Relaxed surfaces of BiMgLiCl6 (R3)

Miller indices refer to the conventional cell with roughly a = 6.5 Å, c = 17.5 Å. A slab's termination, or an adsorbate's site, needn't be the most stable one. Unless it was free, the lattice is the bulk crystal's, which may come from another functional.

A (0001) slab (3 Bi, 18 Cl, 3 Li and 3 Mg atoms), relaxed in r2SCAN+rVV10 with the first 9 atoms held:
27
Lattice="6.5663 0 0 -3.2831 5.6866 0 0 0 28.9499" pbc="T T F"
Cl 2.156 0.15 13.061
Cl 5.358 1.792 13.061
Cl 2.335 3.745 13.061
Li 0 0 14.488
Mg 3.283 1.896 14.471
Bi 0 3.791 14.455
Cl 4.379 0.132 15.889
Cl 1.208 1.828 15.889
Cl 4.263 3.726 15.889
Cl -1.109 2.034 7.207
Cl 2.076 3.709 7.207
Cl -0.968 5.63 7.207
Bi 0 0 8.632
Li 3.283 1.896 8.621
Mg 0 3.791 8.619
Cl 1.106 2.038 10.043
Cl -2.071 3.71 10.043
Cl 0.965 5.625 10.043
Cl -0.942 1.847 18.906
Cl 2.154 3.948 18.906
Cl -1.213 5.578 18.906
Mg 0 0 20.324
Bi 3.283 1.896 20.291
Li 0 3.791 20.338
Cl 0.989 1.832 21.739
Cl -2.191 3.915 21.739
Cl 1.203 5.627 21.739

A (0001) slab (4 Bi, 24 Cl, 4 Li and 4 Mg atoms), relaxed in r2SCAN+rVV10 with the first 12 atoms held:
36
Lattice="6.5663 0 0 -3.2831 5.6866 0 0 0 34.7806" pbc="T T F"
Li 0 0 14.488
Mg 3.283 1.896 14.471
Bi 0 3.791 14.455
Cl 4.379 0.132 15.889
Cl 1.208 1.828 15.889
Cl 4.263 3.726 15.889
Cl -0.948 1.849 18.891
Cl 2.156 3.941 18.891
Cl -1.208 5.583 18.891
Mg 0 0 20.301
Bi 3.283 1.896 20.286
Li 0 3.791 20.319
Cl -1.109 2.034 7.207
Cl 2.076 3.709 7.207
Cl -0.968 5.63 7.207
Bi 0 0 8.632
Li 3.283 1.896 8.621
Mg 0 3.791 8.619
Cl 1.106 2.038 10.043
Cl -2.071 3.71 10.043
Cl 0.965 5.625 10.043
Cl 2.156 0.15 13.061
Cl 5.358 1.792 13.061
Cl 2.335 3.745 13.061
Cl 0.98 1.831 21.72
Cl -2.187 3.923 21.72
Cl 1.208 5.619 21.72
Cl -1.129 2.052 24.737
Cl 2.07 3.683 24.737
Cl -0.942 5.638 24.737
Bi 0 0 26.122
Li 3.283 1.896 26.169
Mg 0 3.791 26.155
Cl 1.092 2.019 27.57
Cl -2.081 3.731 27.57
Cl 0.989 5.623 27.57
